Tetragonal FeAlGe from first principles

The starting structure is a guess, made by putting other elements into another crystal's structure, and relaxing or resizing it with learned potentials.

Our DFT code relaxed the cell in r2SCAN, with our DFT code's soft PAW datasets, plane waves to 500 eV, Gaussian smearing of 0.1 eV. That geometry also served for the hybrid HSE06 (our DFT code) and RPA@r2SCAN (VASP). A copy was also relaxed with PBEsol (our DFT code).

Computing times, on virtual CPUs of a shared AMD EPYC server
Method | k-points | One run
r2SCAN (our DFT code) | 10×10×7 | 37 s on 1 CPU
r2SCAN (VASP) | 10×10×7 | not given
PBEsol (our DFT code) | 10×10×7 | 19 s on 1 CPU
TPSS (VASP) | 10×10×7 | not given
r2SCAN-L (VASP) | 10×10×7 | not given
HSE06 (our DFT code) | 8×8×6 | 39 s on 4 CPUs
RPA@r2SCAN (VASP) | n/a | not given
PBEsol+DMFT (w2dynamics) | 12×12×8 | not given
One run is the wall time to compute the 6-atom cell from scratch, at fixed geometry with those k-points, plus any analysis of its bands, orbitals and charges, which differs between methods. The RPA's time for a cell covers about twenty starts of its program, on the primitive cell and several k-meshes, which count as one run. DMFT's k-points and times are for primitive cells, which can have fewer atoms, and one run covers its bands and all the iterations of its loop.

The properties listed below are for a state with no moment on Fe. The RPA's numerical error is about 5 meV per atom in a crystal with a clear gap and 15 in one without, or at times three times that, so it doesn't resolve smaller differences. Its formation energies count from magnetic elements whose own energies can be 0.1 to 0.2 eV per atom off. HSE06 tends to make a metal's bands too wide and its moments too large, so a GGA is often nearer to measurement. The density of states is a broadened average over interpolated bands, and can be 20% or more from the value at the Fermi level itself. A review of the runs doubts the density of states from HSE06 (our DFT code), as the k-mesh, or the interpolation on it, may be too coarse.

The crystal is tetragonal, P4/nmm (No. 129, origin choice 1), with a = 3.941 Å, c = 5.443 Å. Its sites are Al 2c (1/2, 0, 0.273); Fe 2a (0, 0, 0); Ge 2c (0, 1/2, 0.259).

Property | Method and value
Formation energy (eV/atom) | r2SCAN gives −0.069, PBEsol gives −0.298, RPA@r2SCAN gives −0.204
Volume per atom (Å³) | r2SCAN gives 14.09, PBEsol gives 13.97
Bulk modulus (GPa) | PBEsol gives 143
Density of states at E_F (states/eV per atom) | r2SCAN gives 0.52, HSE06 gives 0.32, PBEsol gives 0.64
Shear modulus (GPa) | PBEsol gives 78
Debye temperature from elasticity (K) | PBEsol gives 490
Highest phonon at Γ (cm⁻¹) | PBEsol gives 361

It has no band gap in r2SCAN, and the states at the Fermi level are mainly Fe d. It has none in HSE06 either. Dynamical mean-field theory (PBEsol+DMFT in w2dynamics; U = 6.6 eV and J = 0.82 eV on Fe d) describes the paramagnet at 600 K. Such results depend on U and J. The paramagnet is a Fermi liquid. It has a mass enhancement of 1.3 and no large unscreened d moment.

At 0 K, PBEsol finds no imaginary vibration at the zone centre.